Relaxed structures: P6/mmm ScB2(10-11) on I-42d CuBSe2(101)

6 cells of ScB2(10-11) on 3 of CuBSe2(101), with [1-210] along [1-3-1]; the film is strained by +2.6% and +0.8% in the plane and −0.3% along its normal. The learned potential PET-MAD placed the film on the substrate, for up to three pairs of terminations. DFT then relaxed up to 6 Å on each side of the interface, with the rest of the substrate held and the rest of the film rigid, and the same atoms of each slab alone.

The strained slab of P6/mmm ScB2(10-11) alone (72 B and 36 Sc atoms), relaxed in r2SCAN+rVV10:
108
Lattice="7.91 5.4954 0 -7.91 5.4954 0 0 0 25.6" pbc="T T F"
B -1.441 3.179 7.304
B 1.196 5.011 7.304
B -5.396 5.927 7.304
B 3.833 6.843 7.304
B -2.759 7.759 7.304
B -0.122 9.59 7.304
Sc 0.067 1.093 7.39
Sc 2.704 2.925 7.39
Sc -3.888 3.841 7.39
Sc 5.341 4.757 7.39
Sc -1.251 5.673 7.39
Sc 1.386 7.505 7.39
B -2.432 1.809 7.772
B 0.204 3.64 7.772
B -6.387 4.556 7.772
B 2.841 5.472 7.772
B -3.751 6.388 7.772
B -1.114 8.22 7.772
B 0.898 2.672 9.213
B 3.535 4.504 9.213
B -3.057 5.419 9.213
B 6.172 6.335 9.213
B -0.42 7.251 9.213
B 2.217 9.083 9.213
Sc -1.6 3.391 9.624
Sc 1.037 5.223 9.624
Sc -5.555 6.139 9.624
Sc 3.673 7.055 9.624
Sc -2.918 7.971 9.624
Sc -0.281 9.802 9.624
B -0.112 1.325 9.925
B 2.524 3.157 9.925
B -4.067 4.073 9.925
B 5.161 4.989 9.925
B -1.431 5.905 9.925
B 1.206 7.737 9.925
B 0.535 0.42 11.37
B 3.172 2.251 11.37
B -3.42 3.167 11.37
B 5.808 4.083 11.37
B -0.783 4.999 11.37
B 1.853 6.831 11.37
Sc 0.696 2.945 11.704
Sc 3.333 4.776 11.704
Sc -3.259 5.692 11.704
Sc 5.97 6.608 11.704
Sc -0.622 7.524 11.704
Sc 2.015 9.356 11.704
B -1.778 3.635 12.087
B 0.858 5.467 12.087
B -5.733 6.383 12.087
B 3.495 7.299 12.087
B -3.096 8.215 12.087
B -0.46 10.046 12.087
B -1.126 2.725 13.517
B 1.511 4.556 13.517
B -5.081 5.472 13.517
B 4.147 6.388 13.517
B -2.444 7.304 13.517
B 0.192 9.136 13.517
Sc 0.349 0.671 13.873
Sc 2.986 2.503 13.873
Sc -3.606 3.418 13.873
Sc 5.623 4.334 13.873
Sc -0.969 5.25 13.873
Sc 1.668 7.082 13.873
B 0.521 3.187 14.225
B 3.157 5.019 14.225
B -3.434 5.934 14.225
B 5.794 6.85 14.225
B -0.798 7.766 14.225
B 1.839 9.598 14.225
B 1.159 2.29 15.675
B 3.796 4.122 15.675
B -2.796 5.037 15.675
B 6.433 5.953 15.675
B -0.159 6.869 15.675
B 2.478 8.701 15.675
Sc -1.316 2.982 15.962
Sc 1.321 4.814 15.962
Sc -5.271 5.73 15.962
Sc 3.957 6.646 15.962
Sc -2.634 7.562 15.962
Sc 0.002 9.393 15.962
B 0.155 0.94 16.385
B 2.792 2.772 16.385
B -3.799 3.688 16.385
B 5.429 4.604 16.385
B -1.163 5.519 16.385
B 1.474 7.351 16.385
B -3.108 2.725 17.852
B -0.471 4.556 17.852
B -7.063 5.472 17.852
B 2.166 6.388 17.852
B -4.426 7.304 17.852
B -1.789 9.136 17.852
Sc 0.984 2.52 18.194
Sc 3.621 4.352 18.194
Sc -2.971 5.268 18.194
Sc 6.257 6.184 18.194
Sc -0.334 7.1 18.194
Sc 2.302 8.932 18.194
B -1.462 3.182 18.3
B 1.175 5.014 18.3
B -5.417 5.93 18.3
B 3.811 6.846 18.3
B -2.78 7.762 18.3
B -0.144 9.593 18.3

The interface (96 B, 24 Cu, 36 Sc and 48 Se atoms), relaxed in r2SCAN+rVV10:
204
Lattice="7.91 5.4954 0 -7.91 5.4954 0 0 0 43.2" pbc="T T F"
Se -3.314 2.655 6.618
Se 1.959 2.655 6.618
Se -0.678 8.151 6.618
Cu 0.083 1.523 6.888
Cu -2.554 7.018 6.888
Cu 2.72 7.018 6.888
Cu -5.023 3.924 7.67
Cu 0.25 3.924 7.67
Cu 5.524 3.924 7.67
Se -4.029 6.006 8.22
Se 1.244 6.006 8.22
Se 6.517 6.006 8.22
B -2.696 2.156 8.519
B 2.577 2.156 8.519
B -0.06 7.652 8.519
Se -1.565 3.82 9.147
Se 3.709 3.82 9.147
Se 1.072 9.315 9.147
B 0.003 0.025 9.716
B -2.634 5.52 9.716
B 2.639 5.52 9.716
Se 1.303 1.599 10.083
Se -1.333 7.095 10.083
Se 3.94 7.095 10.083
Cu -0.002 3.41 10.873
Cu -2.639 8.906 10.873
Cu 2.634 8.906 10.873
Se -3.711 5.089 11.448
Se 1.562 5.089 11.448
Se 6.835 5.089 11.448
Cu -5.273 6.781 12.023
Cu 0 6.781 12.023
Cu 5.273 6.781 12.023
Se -1.318 3.092 12.814
Se 3.955 3.092 12.814
Se 1.318 8.588 12.814
B -2.637 4.666 13.179
B 2.637 4.666 13.179
B 0 10.161 13.179
Se 1.075 0.86 13.758
Se -1.562 6.356 13.758
Se 3.712 6.356 13.758
B 0 2.55 14.336
B -2.637 8.046 14.336
B 2.637 8.046 14.336
Se -3.955 4.124 14.701
Se 1.318 4.124 14.701
Se -1.318 9.619 14.701
Cu -5.273 5.931 15.493
Cu 0 5.931 15.493
Cu 5.273 5.931 15.493
Se -1.075 2.125 16.071
Se -3.712 7.621 16.071
Se 1.562 7.621 16.071
Cu -2.637 3.815 16.649
Cu 2.637 3.815 16.649
Cu 0 9.311 16.649
Se -6.592 5.622 17.441
Se -1.318 5.622 17.441
Se 3.955 5.622 17.441
B 0 1.7 17.806
B -2.637 7.196 17.806
B 2.637 7.196 17.806
Se -4.198 3.39 18.384
Se 1.075 3.39 18.384
Se -1.562 8.886 18.384
B 0.001 5.087 18.939
B 5.265 5.094 18.948
B -5.3 5.079 18.954
Se -3.977 6.662 19.288
Se -1.315 1.132 19.35
Se 1.337 6.626 19.383
Cu 2.735 3.033 20.034
Cu -2.638 2.937 20.133
Cu 0.007 8.431 20.152
Se -1.083 4.673 20.628
Se -6.37 4.673 20.69
Se 4.191 4.758 20.677
Cu -2.686 6.294 21.179
Cu -0.199 0.724 21.442
Cu 2.506 6.402 21.529
Se 1.257 2.557 21.776
Se -1.429 8.058 22.044
Se -3.917 2.725 22.122
B 0.063 4.191 22.23
B 5.242 4.126 22.375
B -5.189 4.341 22.353
Se -4.208 6.005 22.947
Se 6.288 5.605 23.272
Se 0.729 5.943 23.337
B 2.393 2.095 23.422
Se 3.538 3.784 23.52
Se -0.999 3.36 23.705
B -1.052 7.245 23.847
B -2.895 2.705 23.899
Se 1.511 9.248 23.865
B -1.587 7.452 25.38
B -3.081 2.818 25.541
B 3.703 3.894 25.536
B 1.029 5.659 25.478
Sc 1.058 3.014 25.634
B -5.692 4.684 25.58
Sc -4.263 6.786 25.583
Sc -1.576 4.912 25.741
Sc 5.1 5.877 25.726
Sc -0.3 9.53 25.708
B -0.385 1.038 25.766
Sc 2.416 7.641 25.778
B 2.614 5.154 26.135
B -2.68 8.789 26.148
B -4.086 4.204 26.174
B -6.706 6.038 26.158
B -0.018 6.946 26.185
B -1.405 2.331 26.264
B 1.899 1.483 27.523
B -3.394 5.139 27.522
B -0.725 3.306 27.551
B 5.866 4.187 27.556
B 3.212 6.034 27.575
B 0.587 7.879 27.551
Sc -3.222 2.606 27.91
Sc 3.379 3.507 27.88
Sc -5.869 4.431 27.931
Sc 0.754 5.327 27.889
Sc -1.884 7.184 27.852
Sc -0.599 0.74 28.016
B -1.724 4.685 28.245
B -4.362 6.502 28.235
B 0.912 2.839 28.253
B 4.856 5.569 28.271
B 2.23 7.406 28.277
B -0.408 9.232 28.272
B 1.569 3.752 29.678
B -1.075 5.592 29.685
B 5.505 6.492 29.703
B -3.706 7.416 29.678
B 2.881 8.325 29.704
B 0.249 10.151 29.702
Sc 1.729 1.225 30.032
Sc -0.912 3.062 30.047
Sc 5.68 3.968 30.048
Sc -3.548 4.893 30.032
Sc 3.042 5.799 30.046
Sc 0.406 7.633 30.05
B -0.747 0.537 30.41
B -3.384 2.369 30.41
B 3.208 3.285 30.41
B -6.02 4.201 30.41
B 0.571 5.117 30.41
B -2.065 6.948 30.41
B -0.095 1.447 31.84
B -2.731 3.279 31.84
B 3.86 4.195 31.84
B -5.368 5.111 31.84
B 1.224 6.027 31.84
B -1.413 7.859 31.84
Sc 1.381 3.501 32.197
Sc -1.256 5.333 32.197
Sc 5.336 6.249 32.197
Sc -3.893 7.165 32.197
Sc 2.699 8.081 32.197
Sc 0.062 9.913 32.197
B -1.085 2.817 32.548
B -3.721 4.649 32.548
B 2.87 5.565 32.548
B -6.358 6.481 32.548
B 0.234 7.397 32.548
B -2.403 9.229 32.548
B 2.191 1.883 33.998
B -0.446 3.714 33.998
B 6.146 4.63 33.998
B -3.083 5.546 33.998
B 3.509 6.462 33.998
B 0.872 8.294 33.998
Sc -0.285 1.19 34.286
Sc -2.921 3.022 34.286
Sc 3.67 3.938 34.286
Sc -5.558 4.854 34.286
Sc 1.034 5.77 34.286
Sc -1.603 7.601 34.286
B 1.187 3.232 34.708
B -1.45 5.064 34.708
B 5.142 5.98 34.708
B -4.087 6.896 34.708
B 2.505 7.812 34.708
B -0.132 9.643 34.708
B -2.076 1.448 36.175
B -4.713 3.279 36.175
B 1.878 4.195 36.175
B -7.35 5.111 36.175
B -0.758 6.027 36.175
B -3.395 7.859 36.175
Sc 2.015 1.652 36.518
Sc -0.622 3.484 36.518
Sc 5.97 4.399 36.518
Sc -3.258 5.315 36.518
Sc 3.333 6.231 36.518
Sc 0.697 8.063 36.518
B -0.431 0.99 36.624
B -3.068 2.822 36.624
B 3.524 3.738 36.624
B -5.704 4.654 36.624
B 0.887 5.57 36.624
B -1.749 7.402 36.624
